Relaxed point defects in TiPt2Li (Fm-3m)

Each is one defect in a periodic cell, named by the atoms that it adds and removes. Nearby atoms may have rearranged, and its site needn't be the most stable one. Unless it was free, the lattice is the bulk crystal's, which may come from another functional.

One Li vacancy (Li15Pt32Ti16), relaxed in PBEsol:
63
Lattice="-6.0812 6.0812 -6.0812 6.0812 6.0812 -6.0812 6.0812 -6.0812 -6.0812" pbc="T T T"
Pt 1.522 1.522 -13.68
Pt 4.559 1.522 -13.68
Pt 1.522 4.559 -13.68
Pt 4.559 4.559 -13.68
Li 3.041 0.002 -12.161
Li 0.002 3.041 -12.161
Li 6.08 3.041 -12.161
Li 3.041 6.08 -12.161
Ti 3.041 3.041 -12.142
Pt 1.522 -1.518 -10.641
Pt 4.559 -1.518 -10.641
Pt -1.518 1.522 -10.641
Pt 1.536 1.536 -10.627
Pt 4.545 1.536 -10.627
Pt 7.599 1.522 -10.641
Pt 1.536 4.545 -10.627
Pt 4.545 4.545 -10.627
Pt -1.518 4.559 -10.641
Pt 7.599 4.559 -10.641
Pt 1.522 7.599 -10.641
Pt 4.559 7.599 -10.641
Li 0.002 0.002 -9.122
Ti 3.041 0.02 -9.122
Li 6.08 0.002 -9.122
Ti 9.122 0 -9.122
Ti 0.02 3.041 -9.122
Ti 6.061 3.041 -9.122
Li 0.002 6.08 -9.122
Ti 3.041 6.061 -9.122
Li 6.08 6.08 -9.122
Ti 0 9.122 -9.122
Pt 1.522 -1.518 -7.603
Pt 4.559 -1.518 -7.603
Pt -1.518 1.522 -7.603
Pt 1.536 1.536 -7.617
Pt 4.545 1.536 -7.617
Pt 7.599 1.522 -7.603
Pt 1.536 4.545 -7.617
Pt 4.545 4.545 -7.617
Pt -1.518 4.559 -7.603
Pt 7.599 4.559 -7.603
Pt 1.522 7.599 -7.603
Pt 4.559 7.599 -7.603
Ti 3.041 -3.041 -6.081
Ti 0 0 -6.081
Li 3.041 0.002 -6.083
Ti 6.081 0 -6.081
Ti -3.041 3.041 -6.081
Li 0.002 3.041 -6.083
Ti 3.041 3.041 -6.101
Li 6.08 3.041 -6.083
Ti 0 6.081 -6.081
Li 3.041 6.08 -6.083
Pt 1.522 1.522 -4.564
Pt 4.559 1.522 -4.564
Pt 1.522 4.559 -4.564
Pt 4.559 4.559 -4.564
Li 3.041 -3.041 -3.041
Ti 3.041 0 -3.041
Li -3.041 3.041 -3.041
Ti 0 3.041 -3.041
Li 3.041 3.041 -3.041
Ti 0 0 0

One Ti vacancy (Li16Pt32Ti15), relaxed in PBEsol:
63
Lattice="-6.0812 6.0812 -6.0812 6.0812 6.0812 -6.0812 6.0812 -6.0812 -6.0812" pbc="T T T"
Pt 4.567 4.549 -13.687
Ti 3.014 2.998 -12.174
Li 6.09 3.032 -12.172
Li 3.051 6.074 -12.172
Pt 1.479 1.461 -10.704
Pt 4.567 4.55 -10.658
Pt 4.573 1.515 -10.649
Pt 7.605 1.516 -10.648
Pt 1.533 4.559 -10.649
Pt 1.533 7.588 -10.649
Ti 3.014 -0.01 -9.166
Ti 9.167 -0.009 -9.168
Ti 0.01 2.997 -9.168
Ti 0.011 9.149 -9.166
Li 0.01 -0.008 -9.117
Li 6.09 -0.007 -9.133
Li 3.049 3.033 -9.132
Ti 6.09 3.067 -9.097
Li 0.008 6.074 -9.133
Ti 3.084 6.072 -9.096
Pt 1.533 -1.532 -7.604
Pt 4.567 -1.522 -7.615
Pt 7.614 -1.521 -7.615
Pt -1.515 1.516 -7.605
Pt 1.533 1.516 -7.605
Pt 4.567 1.507 -7.615
Pt 7.613 1.508 -7.614
Pt 1.522 4.55 -7.615
Pt -1.506 4.55 -7.614
Pt 4.622 4.605 -7.56
Pt -1.505 7.596 -7.615
Pt 1.523 7.597 -7.615
Ti 3.086 -3.084 -6.092
Li 6.091 -3.034 -6.092
Ti 0.008 -0.007 -6.091
Li 3.051 -0.008 -6.09
Ti 6.089 -0.008 -6.09
Li 0.008 3.032 -6.091
Li 6.092 3.02 -6.092
Ti -3.066 3.067 -6.091
Ti 3.084 3.068 -6.093
Li -3.019 6.072 -6.092
Ti 0.009 6.074 -6.09
Li 3.035 6.073 -6.092
Pt 4.624 -4.622 -4.624
Pt 1.532 -1.531 -4.576
Pt 4.566 -1.522 -4.567
Pt -1.514 1.515 -4.574
Pt 1.533 1.515 -4.576
Pt 4.567 1.509 -4.568
Pt -1.505 4.55 -4.568
Pt 1.523 4.549 -4.568
Pt -4.603 4.605 -4.622
Pt 4.622 4.604 -4.622
Li 3.051 -3.05 -3.052
Li 0.011 -0.009 -3.063
Li -3.031 3.033 -3.05
Li 3.05 3.033 -3.051
Ti 3.015 -0.007 -3.016
Ti 0.011 2.998 -3.015
Pt 1.48 -1.478 -1.48
Pt -1.459 1.461 -1.479
Pt 1.478 1.461 -1.478

One Pt vacancy (Li16Pt31Ti16), relaxed in PBEsol:
63
Lattice="-6.0812 6.0812 -6.0812 6.0812 6.0812 -6.0812 6.0812 -6.0812 -6.0812" pbc="T T T"
Pt 4.576 4.576 -16.713
Ti 6.068 3.038 -15.19
Ti 3.038 6.068 -15.19
Pt 4.546 1.51 -13.667
Pt 1.51 4.546 -13.667
Pt 4.513 4.513 -13.635
Li 6.082 3.042 -12.164
Li 3.042 6.082 -12.164
Ti 6.068 6.068 -12.159
Li 3.019 0.021 -12.141
Ti 0.082 0.082 -12.08
Li 0.021 3.019 -12.141
Ti 2.958 2.958 -12.08
Pt 4.546 -1.505 -10.653
Pt -1.505 4.546 -10.653
Pt 4.589 1.52 -10.642
Pt 7.602 1.52 -10.642
Pt 10.614 1.52 -10.642
Pt 4.546 4.546 -10.632
Pt 1.52 4.589 -10.642
Pt 1.52 7.602 -10.642
Pt 1.52 10.614 -10.642
Ti 2.958 0.082 -9.204
Ti 0.082 2.958 -9.204
Ti 6.068 -3.027 -9.125
Li 0.021 0.021 -9.143
Li 6.082 -0.001 -9.121
Li 3.019 3.019 -9.143
Ti 6.084 3.054 -9.109
Ti -3.027 6.068 -9.125
Li -0.001 6.082 -9.121
Ti 3.054 6.084 -9.109
Li 6.08 6.08 -9.123
Pt 4.576 -4.55 -7.586
Pt 1.51 -1.505 -7.617
Pt 4.513 -1.473 -7.649
Pt -1.505 1.51 -7.617
Pt 1.52 1.52 -7.573
Pt 4.546 1.531 -7.617
Pt 7.602 1.52 -7.602
Pt -1.473 4.513 -7.649
Pt 1.531 4.546 -7.617
Pt -4.55 4.576 -7.586
Pt 4.609 4.609 -7.554
Pt 1.52 7.602 -7.602
Ti 3.038 -3.027 -6.094
Li 3.042 -0.001 -6.08
Ti 6.068 0.003 -6.094
Ti -3.027 3.038 -6.094
Li -0.001 3.042 -6.08
Li 6.08 3.04 -6.082
Ti 3.054 3.054 -6.078
Ti 0.003 6.068 -6.094
Li 3.04 6.08 -6.082
Pt 1.52 -1.52 -4.561
Pt -1.52 1.52 -4.561
Pt 1.52 1.52 -4.561
Pt 4.561 1.52 -4.561
Pt 1.52 4.561 -4.561
Li 3.04 -3.039 -3.039
Li -3.039 3.04 -3.039
Li 3.042 3.042 -3.042
Pt 1.52 1.52 -1.549
